Relaxed structures: P63/mmc LaSeF(0001) on Fm-3m Rb2PbCl6(111)

6 cells of LaSeF(0001) on 2 of Rb2PbCl6(111), with [01-10] along [10-1]; the film is strained by −1.6% and −1.6% in the plane and +1.1% along its normal. The learned potential PET-MAD placed the film on the substrate, for up to three pairs of terminations. DFT then relaxed up to 6 Å on each side of the interface, with the rest of the substrate held and the rest of the film rigid, and the same atoms of each slab alone.

The interface (48 Cl, 30 F, 30 La, 8 Pb, 16 Rb and 30 Se atoms), relaxed in r2SCAN+rVV10:
162
Lattice="7.1708 0 0 0 12.4201 0 0 0 60.48" pbc="T T F"
Cl 1.812 1.059 7.682
Cl 5.348 1.053 7.692
Cl 3.582 4.119 7.678
Cl 1.763 7.263 7.692
Cl 5.398 7.269 7.682
Cl 7.168 10.329 7.678
Rb 0.001 4.142 7.951
Rb 3.586 10.352 7.951
Pb 0.003 0.004 9.097
Pb 3.588 6.214 9.097
Cl 7.17 2.054 10.618
Cl 1.814 5.186 10.616
Cl 5.362 5.188 10.615
Cl 3.585 8.264 10.618
Cl 1.776 11.398 10.615
Cl 5.399 11.396 10.616
Rb 3.586 2.073 10.661
Rb 0.001 8.283 10.661
Rb 0 0 13.568
Cl 3.585 0.002 13.569
Cl 1.794 3.104 13.569
Cl 5.377 3.104 13.569
Cl 0 6.212 13.569
Rb 3.585 6.21 13.568
Cl 1.791 9.314 13.569
Cl 5.379 9.314 13.569
Pb 3.585 2.07 15.032
Pb 0 8.28 15.032
Cl 1.794 1.036 16.495
Cl 5.377 1.036 16.495
Rb 0 4.14 16.496
Cl 3.585 4.138 16.495
Cl 1.791 7.246 16.495
Cl 5.379 7.246 16.495
Cl 0 10.349 16.495
Rb 3.585 10.35 16.496
Cl 0 2.071 19.424
Rb 3.585 2.07 19.423
Cl 1.791 5.174 19.424
Cl 5.379 5.174 19.424
Rb 0 8.28 19.423
Cl 3.585 8.282 19.424
Cl 1.794 11.384 19.424
Cl 5.377 11.384 19.424
Pb 0 4.14 20.887
Pb 3.585 10.35 20.887
Cl 1.791 3.106 22.349
Cl 5.379 3.106 22.349
Cl 0 6.208 22.349
Cl 1.794 9.316 22.349
Cl 5.377 9.316 22.349
Cl 3.585 12.419 22.349
Rb 0 0 22.351
Rb 3.585 6.21 22.351
Rb 0.107 4.317 25.021
Cl 3.931 4.241 25.128
Rb 3.549 10.078 25.241
Cl 5.128 0.427 25.316
Cl 1.272 1.313 25.384
Cl 1.859 7.085 25.54
Cl 5.602 7.357 25.639
Cl 0.325 10.272 25.925
Pb 3.754 6.133 27.026
Pb 7 0.051 27.192
Rb 3.532 2.12 27.303
Rb 0.183 8.174 28.299
Cl 3.368 8.538 28.432
Cl 2.498 11.976 28.622
Cl 1.975 4.489 28.714
Cl 5.452 5.996 29.828
Cl 5.373 2.136 29.882
Cl 5.72 10.482 30.11
F 2.582 2.058 30.953
F 2.696 6.374 31.04
La 3.539 4.163 31.144
F 2.748 10.255 31.112
La 3.675 12.408 31.113
La 3.909 8.311 31.233
Se 4.856 2.086 33.391
Se 1.415 4.2 33.397
Se 4.94 6.209 33.4
Se 1.452 8.331 33.38
Se 1.445 12.352 33.379
Se 4.955 10.372 33.458
La 6.186 0.012 35.42
F 0.205 2.08 35.432
La 6.183 4.154 35.414
La 6.201 8.297 35.434
F 3.802 0.02 35.541
La 2.602 2.085 35.494
F 3.8 4.156 35.534
F 0.212 6.228 35.478
La 2.61 6.227 35.493
F 3.815 8.286 35.531
F 0.217 10.365 35.506
La 2.617 10.361 35.516
Se 1.412 0.015 37.577
Se 4.998 2.084 37.577
Se 1.412 4.154 37.577
Se 4.998 6.225 37.577
Se 1.412 8.295 37.577
Se 4.998 10.365 37.577
La 3.803 0.015 39.648
F 6.193 0.015 39.648
La 0.217 2.084 39.648
F 2.607 2.084 39.648
La 3.803 4.154 39.648
F 6.193 4.155 39.648
La 0.217 6.225 39.648
F 2.607 6.225 39.648
La 3.803 8.295 39.648
F 6.193 8.295 39.648
La 0.217 10.365 39.648
F 2.607 10.365 39.648
Se 1.412 0.015 41.719
Se 4.998 2.084 41.719
Se 1.412 4.154 41.719
Se 4.998 6.225 41.719
Se 1.412 8.295 41.719
Se 4.998 10.365 41.719
F 3.803 0.015 43.791
La 6.193 0.015 43.791
F 0.217 2.084 43.791
La 2.607 2.084 43.791
F 3.803 4.154 43.791
La 6.193 4.155 43.791
F 0.217 6.225 43.791
La 2.607 6.225 43.791
F 3.803 8.295 43.791
La 6.193 8.295 43.791
F 0.217 10.365 43.791
La 2.607 10.365 43.791
Se 1.412 0.015 45.862
Se 4.998 2.084 45.862
Se 1.412 4.154 45.862
Se 4.998 6.225 45.862
Se 1.412 8.295 45.862
Se 4.998 10.365 45.862
La 3.812 0.014 47.937
F 6.212 0.014 47.943
La 0.205 2.084 47.946
F 2.582 2.086 47.914
La 3.812 4.154 47.937
F 6.212 4.154 47.943
La 0.205 6.224 47.946
F 2.582 6.226 47.914
La 3.812 8.294 47.937
F 6.212 8.294 47.943
La 0.205 10.364 47.946
F 2.582 10.366 47.914
Se 1.43 0.017 50.043
Se 5.01 2.083 49.975
Se 1.43 4.157 50.043
Se 5.01 6.223 49.975
Se 1.43 8.297 50.043
Se 5.01 10.363 49.975
La 2.843 2.085 51.659
La 2.843 6.225 51.659
La 2.843 10.365 51.659
F 3.151 0.014 52.799
F 3.151 4.154 52.799
F 3.151 8.294 52.799

The strained slab of P63/mmc LaSeF(0001) alone (30 F, 30 La and 30 Se atoms), relaxed in r2SCAN+rVV10:
90
Lattice="7.1708 0 0 0 12.4201 0 0 0 35.84" pbc="T T F"
F 3.33 2.074 6.81
F 3.335 6.214 6.809
F 3.334 10.355 6.809
La 3.597 0.004 7.976
La 3.598 4.145 7.976
La 3.599 8.284 7.976
Se 1.401 0.003 9.65
Se 4.999 2.074 9.592
Se 1.402 4.144 9.649
Se 4.999 6.214 9.593
Se 1.402 8.283 9.649
Se 4.999 10.354 9.592
F 3.835 0.004 11.7
La 6.212 0.004 11.718
F 0.206 2.074 11.697
La 2.603 2.074 11.711
F 3.835 4.144 11.701
La 6.212 4.144 11.718
F 0.206 6.214 11.698
La 2.603 6.214 11.711
F 3.835 8.284 11.701
La 6.213 8.284 11.718
F 0.206 10.354 11.698
La 2.603 10.354 11.712
Se 1.424 0.005 13.781
Se 5.009 2.075 13.781
Se 1.424 4.145 13.781
Se 5.009 6.215 13.781
Se 1.424 8.285 13.781
Se 5.009 10.355 13.781
La 3.814 0.005 15.853
F 6.204 0.005 15.853
La 0.229 2.075 15.853
F 2.619 2.075 15.853
La 3.814 4.145 15.853
F 6.204 4.145 15.853
La 0.229 6.215 15.853
F 2.619 6.215 15.853
La 3.814 8.285 15.853
F 6.204 8.285 15.853
La 0.229 10.355 15.853
F 2.619 10.355 15.853
Se 1.424 0.005 17.924
Se 5.009 2.075 17.924
Se 1.424 4.145 17.924
Se 5.009 6.215 17.924
Se 1.424 8.285 17.924
Se 5.009 10.355 17.924
F 3.814 0.005 19.995
La 6.204 0.005 19.995
F 0.229 2.075 19.995
La 2.619 2.075 19.995
F 3.814 4.145 19.995
La 6.204 4.145 19.995
F 0.229 6.215 19.995
La 2.619 6.215 19.995
F 3.814 8.285 19.995
La 6.204 8.285 19.995
F 0.229 10.355 19.995
La 2.619 10.355 19.995
Se 1.424 0.005 22.067
Se 5.009 2.075 22.067
Se 1.424 4.145 22.067
Se 5.009 6.215 22.067
Se 1.424 8.285 22.067
Se 5.009 10.355 22.067
La 3.824 0.005 24.141
F 6.223 0.005 24.148
F 2.593 2.076 24.119
La 3.824 4.145 24.141
F 6.223 4.145 24.148
F 2.593 6.216 24.119
La 3.824 8.285 24.141
F 6.223 8.285 24.148
F 2.593 10.356 24.119
La 0.217 2.075 24.151
La 0.217 6.215 24.151
La 0.217 10.355 24.151
Se 1.442 0.008 26.247
Se 5.021 2.073 26.179
Se 1.442 4.148 26.247
Se 5.021 6.213 26.179
Se 1.442 8.288 26.247
Se 5.021 10.353 26.179
La 2.855 2.075 27.863
La 2.855 6.216 27.863
La 2.855 10.355 27.863
F 3.163 0.005 29.004
F 3.163 4.145 29.004
F 3.163 8.285 29.004
